Relaxed surfaces of IrSr3O6 (R-3)

Miller indices refer to the conventional cell with roughly a = 9.7 Å, c = 11.7 Å. A slab's termination, or an adsorbate's site, needn't be the most stable one. Unless it was free, the lattice is the bulk crystal's, which may come from another functional.

A (01-12) slab (6 Ir, 36 O and 18 Sr atoms), relaxed in r2SCAN+rVV10:
60
Lattice="6.8088 0 0 0 9.8161 0 0 0 28.2682" pbc="T T F"
O 6.533 9.127 7.726
O 3.518 4.009 7.827
Sr 5.99 3.937 8.01
Sr 4.978 7.4 8.245
O 5.728 1.773 8.505
O 2.722 6.576 8.496
Sr 3.278 1.696 8.579
O 1.112 4.368 9.303
O 4.307 9.397 9.284
Ir 6.221 0.143 9.353
Ir 2.981 4.94 9.423
O 1.271 0.67 9.513
O 4.916 5.41 9.585
Sr 2.27 8.372 10.23
O 6.57 8.205 10.276
O 3.271 3.272 10.429
O 2.49 5.921 11.039
O 5.89 0.982 11.095
Sr 6.79 5.837 11.052
Sr 1.029 2.464 11.185
Sr 4.443 2.453 12.408
O 6.423 3.923 12.523
O 3.06 8.832 12.516
Sr 5.627 8.901 12.57
O 2.19 1.615 13.131
O 5.584 6.484 13.088
Sr 3.136 6.449 13.311
Ir 2.603 0 14.134
O 4.164 4.315 14.051
Ir 6.007 4.908 14.134
O 0.756 9.209 14.07
O 4.45 0.607 14.198
O 1.042 5.501 14.217
Sr 2.07 3.367 14.958
O 3.016 8.201 15.137
O 6.43 3.333 15.18
Sr 6.387 0.915 15.698
O 5.592 5.893 15.746
O 2.146 0.984 15.752
Sr 0.763 7.363 15.86
Sr 4.177 7.352 17.083
O 2.716 3.896 17.229
Sr 5.225 3.979 17.216
O 6.125 8.834 17.173
O 1.935 6.544 17.839
Sr 2.936 1.445 18.038
O 5.444 1.611 17.992
O 0.29 4.406 18.684
Ir 2.225 4.876 18.845
O 3.935 9.146 18.755
Ir 5.794 9.674 18.915
O 0.899 0.419 18.984
O 4.094 5.448 18.965
Sr 1.928 8.121 19.689
O 2.484 3.24 19.773
O 6.286 8.043 19.763
Sr 0.228 2.416 20.023
Sr 6.025 5.879 20.258
O 1.688 5.807 20.441
O 5.481 0.689 20.543

A (21-34) slab (10 Ir, 60 O and 30 Sr atoms), relaxed in r2SCAN+rVV10:
100
Lattice="6.8088 0 0 0.5343 21.7766 0 0 0 24.8765" pbc="T T F"
O 5.934 13.138 7.693
Sr 6.904 7.069 7.765
Sr 4.861 2.947 7.892
O 2.29 7.461 7.975
O 4.527 11.003 8.025
O 1.794 21.46 7.961
O 2.63 2.122 8.147
Sr 3.422 13.248 8.142
O 4.709 0.572 8.178
O 6.401 4.766 8.209
O 6.676 17.64 8.254
O 6.783 9.588 8.367
Sr 2.506 9.705 8.388
Ir 6.306 11.466 8.402
O 1.37 11.939 8.505
Ir 2.907 0.28 8.619
O 3.727 15.524 8.58
Sr 6.301 15.461 8.617
Sr 1.686 18.948 8.649
O 3.865 20.285 9.05
Sr 6.51 0.304 9.791
O 4.21 4.387 9.764
O 5.673 6.748 9.871
Sr 5.154 18.425 9.856
Sr 3.178 6.627 9.968
Ir 6.063 4.851 10.092
O 1.389 15.024 10.103
O 6.402 2.909 10.212
O 2.827 17.458 10.233
O 2.089 0.645 10.29
Sr 2.122 3.123 10.324
O 6.182 11.434 10.263
Ir 3.239 15.597 10.424
O 1.106 5.32 10.455
O 3.63 13.629 10.531
O 3.327 9.17 10.562
O 7.107 19.788 10.596
Sr 5.832 8.996 10.677
O 5.091 16.004 10.804
Sr 1.398 12.713 11.005
O 5.554 0.175 12.032
O 5.747 4.967 12.01
O 4.737 19.575 12.034
O 1.006 8.713 12.072
Sr 4.754 12.197 12.125
O 2.747 15.748 12.306
Sr 7.017 15.828 12.261
Sr 3.104 0.002 12.397
Ir 2.87 9.197 12.438
O 2.503 11.096 12.406
Ir 6.542 20.085 12.438
O 3.237 7.297 12.47
Sr 2.636 18.391 12.48
O 2.993 2.645 12.571
Sr 5.532 2.565 12.616
Sr 0.986 6.197 12.751
O 4.734 9.68 12.804
O 6.995 18.218 12.844
O 1.537 20.595 12.842
O 6.802 13.427 12.867
Sr 4.342 5.68 13.872
O 0.649 2.389 14.072
Sr 6.717 9.397 14.2
O 2.11 4.765 14.345
O 2.413 9.223 14.315
O 5.976 20.382 14.281
O 4.635 13.073 14.421
Ir 2.501 2.797 14.452
O 2.913 0.936 14.644
O 6.367 6.96 14.613
Sr 3.619 15.271 14.552
O 3.652 17.749 14.587
O 6.147 15.484 14.665
O 4.352 3.369 14.774
Ir 6.486 13.542 14.785
Sr 2.562 11.766 14.908
O 6.876 11.646 15.006
Sr 1.121 21.745 15.021
O 1.531 14.007 15.113
Sr 6.039 18.089 15.086
O 2.409 19.886 15.827
Sr 4.589 21.222 16.227
O 2.014 2.869 16.296
Sr 6.248 2.932 16.26
Ir 2.833 18.113 16.258
O 4.37 6.455 16.372
Ir 6.243 6.927 16.475
Sr 3.235 8.688 16.489
O 5.766 8.806 16.509
O 5.873 0.754 16.623
Sr 2.318 5.145 16.735
O 6.148 13.628 16.668
O 3.111 16.272 16.729
O 1.031 17.822 16.699
O 1.213 7.39 16.852
O 3.45 10.933 16.901
O 4.481 18.71 16.915
Sr 0.879 15.447 16.984
Sr 5.645 11.324 17.112
O 6.615 5.255 17.183

A (10-14) slab (8 Ir, 48 O and 24 Sr atoms), relaxed in r2SCAN+rVV10:
80
Lattice="9.8161 0 0 0 11.9464 0 0 0 26.4366" pbc="T T F"
O 5.561 5.029 7.812
Sr 4.055 3.236 7.874
O 3.506 0.838 8.143
O 9.199 5.143 8.3
O 3.248 6.577 8.294
O 5.904 1.811 8.542
O 5.777 7.716 8.655
Sr 7.495 3.723 8.802
Sr 8.123 7.057 9.018
Ir 4.869 6.146 9.198
Ir 4.869 0.42 9.304
Sr 1.39 5.274 9.383
Sr 2.638 8.617 9.488
O 3.845 4.518 9.836
O 3.984 10.712 9.784
O 0.582 7.41 10.138
O 6.482 5.61 10.215
O 6.484 11.68 10.156
O 0.62 1.375 10.451
Sr 8.9 11.416 10.472
Sr 5.857 9.283 10.619
O 4.226 7.277 10.72
O 8.288 9.009 10.653
O 4.315 1.363 10.814
O 8.207 2.936 11.005
O 1.005 9.926 10.959
O 1.012 3.98 11.391
Sr 2.412 11.836 11.45
Ir 0.004 8.408 11.675
Ir 0.02 2.41 11.927
Sr 3.374 3.406 11.904
Sr 6.474 1.467 12.043
Sr 7.333 4.875 12.316
O 8.823 6.887 12.363
O 8.823 0.811 12.509
O 1.572 7.828 12.679
O 1.628 1.828 12.878
O 5.535 9.367 13.006
Sr 4.013 7.329 13.081
O 5.493 3.383 13.237
O 9.231 9.476 13.2
O 9.189 3.493 13.43
Sr 0.895 5.531 13.355
O 3.28 11.032 13.558
O 3.336 5.032 13.758
O 5.901 0.102 13.927
O 5.902 5.973 14.073
Sr 7.391 7.985 14.121
Sr 8.25 11.393 14.394
Sr 1.534 9.454 14.532
Ir 4.888 10.45 14.509
Ir 4.904 4.452 14.762
Sr 2.496 1.024 14.986
O 3.896 8.88 15.046
O 6.517 9.924 15.432
O 3.903 2.934 15.478
O 0.593 11.497 15.623
O 0.682 5.583 15.716
Sr 8.867 3.577 15.818
O 6.437 3.851 15.783
Sr 5.824 1.444 15.964
O 4.288 11.485 15.985
O 8.242 7.25 16.221
O 8.24 1.18 16.281
O 4.326 5.45 16.298
O 1.063 8.341 16.6
O 0.924 2.148 16.653
Sr 2.27 4.243 16.948
Ir 0.039 0.493 17.133
Sr 3.518 7.585 17.054
Ir 0.039 6.714 17.239
Sr 6.601 5.803 17.419
Sr 7.229 9.137 17.635
O 8.947 5.144 17.782
O 8.821 11.049 17.895
O 1.66 6.283 18.143
O 5.526 7.716 18.137
O 1.402 0.075 18.294
O 9.163 7.831 18.625
Sr 0.853 9.624 18.563

A (12-32) slab (8 Ir, 48 O and 24 Sr atoms), relaxed in r2SCAN+rVV10:
80
Lattice="9.4383 0 0 -0.3854 11.9402 0 0 0 27.4911" pbc="T T F"
O 3.768 3.14 7.742
Sr 3.704 0.844 8.263
Sr 7.048 4.098 8.721
O 8.497 2.363 8.776
O 4.945 11.049 8.833
O 4.963 5.166 9.063
O 2.4 10.812 9.386
Sr 7.229 0.619 9.526
Ir 3.878 3.681 9.512
O 2.279 4.717 9.457
Sr 1.099 6.591 9.613
O 5.484 2.461 9.706
Ir 3.948 9.815 9.835
O 5.495 8.756 10.012
O 2.83 2.08 10.074
O 2.872 8.204 10.106
Sr 0.606 3.12 10.348
O 8.54 5.234 10.327
O 8.411 11.052 10.566
Sr 7.758 8.769 10.847
Sr 4.697 6.578 10.966
O 4.062 4.221 11.423
Sr 2.387 0.224 11.529
O 3.747 10.288 11.626
O 0.118 7.254 11.713
O 7.035 0.625 11.996
O 0.255 1.273 11.987
O 6.907 6.742 11.978
Sr 5.589 2.594 12.243
Ir 8.491 5.658 12.259
Sr 1.973 8.648 12.417
Ir 8.3 11.621 12.376
O 0.649 4.618 12.524
O 0.508 10.622 12.695
O 7.467 4.106 12.771
O 7.285 10.002 12.832
O 3.658 7.01 13.241
O 3.808 1.038 13.37
Sr 5.199 11.188 13.406
Sr 2.915 4.596 13.517
Sr 9.315 2.65 13.974
O 8.422 6.208 14.121
Sr 6.646 7.998 14.085
O 8.572 0.236 14.25
O 4.763 3.14 14.72
O 4.56 9.184 14.659
O 1.898 8.565 14.796
O 2.143 2.628 14.967
Ir 3.545 7.565 15.115
Sr 0.434 10.538 15.074
Ir 3.74 1.588 15.232
Sr 6.641 4.652 15.248
O 5.323 0.504 15.513
O 2.537 5.973 15.504
O 5.195 6.621 15.496
O 2.289 11.932 15.778
O 8.098 8.898 15.865
Sr 0.405 7.022 15.962
O 8.169 3.025 16.068
Sr 7.534 0.669 16.525
Sr 4.087 10.417 16.644
O 3.434 8.134 16.925
Sr 2.186 4.126 17.143
O 3.69 2.012 17.164
O -0.038 5.166 17.417
O 8.973 10.982 17.385
O 6.35 10.43 17.479
Ir 7.897 9.371 17.656
O 6.746 4.785 17.785
Sr 1.693 0.655 17.878
O 0.513 2.529 18.034
Ir 8.352 3.565 17.979
Sr 5.001 6.628 17.966
O 0.007 8.374 18.105
O 7.267 2.08 18.428
O 3.734 4.883 18.715
O 6.899 8.137 18.658
Sr 5.183 3.148 18.77
Sr 8.526 6.402 19.229
O 8.462 4.106 19.749

A (11-23) slab (8 Ir, 48 O and 24 Sr atoms, net moment 0.4 μB), relaxed in r2SCAN+rVV10 with the first 29 atoms held:
80
Lattice="6.8088 0 0 0.2671 15.4597 0 0 0 27.2883" pbc="T T F"
O 1.041 0.895 11.507
Sr 2.365 14.116 11.546
O 2.39 11.605 11.552
O 6.708 14.012 11.742
Sr 4.441 7.904 11.82
O 2.186 6.884 12.243
O 6.426 9.279 12.367
O 0.759 4.467 12.467
Ir 2.603 5.041 12.713
O 4.446 5.616 12.958
O 5.589 0.803 13.058
O 3.02 3.199 13.183
Sr 0.765 2.178 13.605
O 5.574 11.531 13.683
O 4.165 9.188 13.918
Sr 3.108 11.426 13.879
O 3.083 13.937 13.873
Sr 5.637 13.974 13.973
Ir 6.007 9.716 14.208
Sr 6.378 5.458 14.444
O 2.123 5.495 14.544
Sr 2.097 8.005 14.538
O 1.041 10.244 14.498
O 6.441 7.901 14.734
Sr 4.174 1.794 14.812
O 1.919 0.773 15.234
O 6.159 3.169 15.359
O 0.759 13.816 15.459
Ir 2.603 14.391 15.704
O 4.406 6.042 7.804
O 5.682 8.348 7.781
Sr 3.254 8.323 7.901
O 3.457 10.744 7.901
Sr 5.925 10.568 8.11
Ir 6.132 6.527 8.323
O 1.194 7.035 8.368
Sr 0.042 2.157 8.565
Sr 2.378 4.814 8.623
O 2.264 2.507 8.663
O 6.646 4.655 8.668
Sr 4.775 13.926 9.093
O 2.565 12.97 9.279
O 1.065 10.575 9.438
O 6.612 15.396 9.366
Ir 2.907 11.166 9.71
O 4.828 11.683 9.971
O 5.901 6.9 10.15
O 3.293 9.267 10.147
O 5.586 2.182 10.669
Sr 1.056 8.295 10.667
Sr 3.085 2.104 10.84
O 3.111 4.647 10.877
O 4.406 15.291 10.937
Sr 5.649 4.569 11.009
Ir 6.014 0.373 11.225
Sr 6.702 11.553 11.532
O 4.446 14.997 15.936
O 5.54 10.148 16.027
O 3.029 12.548 16.134
O 3.15 7.572 16.641
Sr 0.694 11.598 16.583
Sr 3.05 5.107 16.839
O 5.585 5.397 16.915
O 4.022 2.935 16.963
Sr 5.53 7.933 17.039
Ir 5.896 3.419 17.286
Sr 6.333 14.706 17.484
O 2.133 14.756 17.504
O 6.375 1.642 17.607
Sr 2.005 1.691 17.556
O 0.982 3.943 17.557
O 1.971 9.834 17.59
Sr 4.14 11.213 17.837
O 5.966 12.52 18.113
Ir 2.343 8.131 18.259
O 0.531 7.925 18.671
O 3.999 8.764 18.834
O 2.562 6.368 18.927
O 5.53 3.768 19.059
Sr 0.279 5.561 19.206

A (22-43) slab (10 Ir, 60 O and 30 Sr atoms, net moment 0.3 μB), relaxed in r2SCAN+rVV10 with the first 39 atoms held:
100
Lattice="9.4383 0 0 4.3337 16.2177 0 0 0 25.3829" pbc="T T F"
O 4.975 2.873 10.822
O 2.306 2.267 10.919
O 8.678 5.936 10.898
Ir 3.948 1.243 11.032
Sr 9.337 8.32 11.005
O 5.59 0.219 11.145
Sr 2.893 10.383 11.059
O 3.552 12.767 11.165
O 7.255 15.83 11.242
Sr 10.299 4.168 11.511
Sr 0.727 0.595 11.834
O 4.739 8.785 11.815
O 8.429 11.788 11.938
O 11.563 8.185 11.998
O 5.386 6.062 12.123
Ir 3.756 7.124 12.061
O 8.52 2.459 12.183
O 2.772 5.462 12.307
Sr 6.784 13.652 12.287
Sr 6.651 10.079 12.61
O 4.59 14.635 12.879
O 3.959 1.48 12.956
O 11.359 14.028 12.976
Sr 4.618 3.864 13.062
Sr 7.612 5.927 13.117
Ir 3.563 13.004 13.089
O 8.271 8.311 13.223
O 5.205 11.98 13.203
O 11.974 11.374 13.299
Sr 9.913 15.929 13.568
O 9.458 4.329 13.872
Sr 9.78 12.356 13.891
O 3.71 7.332 13.995
Ir 8.475 2.667 14.118
O 6.844 3.729 14.055
O 0.667 1.606 14.18
O 8.135 14.221 14.24
Sr 11.503 9.196 14.345
O 7.491 1.006 14.364
O 12.444 15.967 6.792
O 5.525 14.605 7.936
O 3.535 4.633 8.029
O 0.698 0.928 8.079
O 8.435 11.369 8.146
Ir 13.456 15.602 8.147
Sr 10.943 11.717 8.163
Sr 2.236 6.436 8.299
Sr 2.307 2.726 8.428
O 12.433 13.885 8.41
O 9.435 7.253 8.696
O 6.844 6.669 8.841
O 3.687 10.412 8.787
O 10.078 4.661 9.007
Sr 4.86 12.437 8.956
Sr 7.823 14.844 9.014
O 3.957 1.001 9.149
O 7.457 4.093 9.11
Ir 8.437 5.697 9.083
Sr 5.466 8.68 9.367
Sr 5.17 4.992 9.609
O 9.544 13.167 9.666
O 12.909 16.154 9.838
Ir 8.432 11.552 9.988
O 6.916 12.781 10.007
O 3.736 6.996 10.118
O 10.09 10.533 10.115
Sr 7.123 1.978 10.218
O 7.355 9.946 10.283
Sr 11.311 14.425 10.573
Sr 1.878 5.687 14.632
O 9.301 10.209 14.961
O 12.877 13.222 15.048
Ir 8.305 8.523 15.197
Sr 13.606 15.648 15.233
Sr 2.892 1.552 15.308
O 9.962 7.542 15.258
O 6.645 9.643 15.263
O 3.474 3.993 15.352
O 7.251 6.923 15.361
Sr 4.839 11.342 15.534
O 8.952 16.042 15.898
O 8.509 2.779 16.015
Sr 4.939 7.752 16.02
Ir 7.768 14.448 16.052
O 6.397 15.642 16.306
Sr 7.209 4.683 16.385
O 3.259 9.551 16.433
O 6.604 12.93 16.395
O 9.301 13.175 16.365
Sr 6.569 1.174 16.696
O 2.828 6.258 16.826
Sr 8.105 11.129 16.828
O 5.288 3.183 16.981
Ir 3.929 4.574 17.082
O 8.541 8.757 17.102
Sr 11.543 13.462 17.052
O 12.17 15.511 17.104
O 5.297 5.747 17.41
Sr 10.975 8.084 17.404
O 2.961 3.972 18.376

A (11-23) slab (8 Ir, 48 O and 24 Sr atoms, net moment 2 μB), relaxed in r2SCAN+rVV10 with the first 31 atoms held:
80
Lattice="6.8088 0 0 0.2671 15.4597 0 0 0 27.2663" pbc="T T F"
Sr 1.299 5.05 11.83
O 6.108 14.403 11.908
O 3.35 1.349 12.098
O 4.699 12.06 12.143
Sr 3.643 14.298 12.104
Sr 5.904 1.386 12.198
Ir 6.542 12.588 12.433
Sr 6.912 8.33 12.668
O 1.575 13.116 12.723
O 2.657 8.367 12.768
Sr 2.632 10.877 12.762
Sr 4.708 4.666 13.036
O 6.975 10.773 12.958
O 2.454 3.645 13.459
O 6.693 6.041 13.583
O 1.027 1.229 13.683
Ir 2.87 1.803 13.929
O 4.714 2.377 14.174
O 6.123 13.024 14.274
O 3.554 15.42 14.399
Sr 1.299 14.399 14.821
O 5.841 8.292 14.899
O 4.432 5.949 15.135
Sr 3.376 8.188 15.095
O 3.35 10.699 15.089
Sr 5.904 10.735 15.19
Ir 6.274 6.477 15.425
Sr 6.645 2.22 15.66
O 1.308 7.005 15.715
O 2.39 2.256 15.76
Sr 2.365 4.767 15.754
O 1.577 13.215 8.148
O 3.989 12.227 8.339
O 5.948 5.022 8.63
O 6.497 9.615 8.574
Sr 1.546 10.832 8.764
Ir 3.208 13.778 8.819
Sr 3.403 5.184 9.001
O 3.591 7.537 9.114
O 4.462 15.066 9.065
Sr 6.167 7.484 9.169
O 4.514 2.967 9.257
Ir 6.312 3.422 9.517
Sr 6.755 14.383 9.525
O 1.397 3.866 9.554
Sr 2.571 1.624 9.834
O 6.801 1.591 9.795
Sr 5.036 10.658 10.048
O 2.196 14.817 10.079
O 2.748 9.739 10.52
O 6.949 12.148 10.599
O 1.291 7.271 10.689
Ir 3.136 7.89 10.934
O 4.984 8.367 11.217
O 3.543 5.963 11.313
O 6.147 3.682 11.356
O 6.643 4.647 15.986
Sr 4.65 13.909 15.973
O 2.431 13.065 16.536
O 6.603 15.354 16.471
O 1.055 10.607 16.645
Ir 2.869 11.143 16.926
O 4.73 11.734 17.19
O 5.94 6.965 17.27
O 3.314 9.324 17.325
O 3.025 4.123 17.937
Sr 3.1 1.875 17.987
O 5.64 1.993 18.037
Sr 1.272 8.045 17.962
Sr 5.173 4.831 18.058
Ir 6.153 0.15 18.303
O 4.55 15.122 18.272
O 1.12 0.645 18.646
O 3.288 6.446 18.586
Sr 6.728 11.421 18.681
O 2.438 11.508 18.755
Sr 2.536 13.861 18.83
Sr 4.645 8.289 18.937
O 6.822 13.957 19.09
O 6.625 9.255 19.379
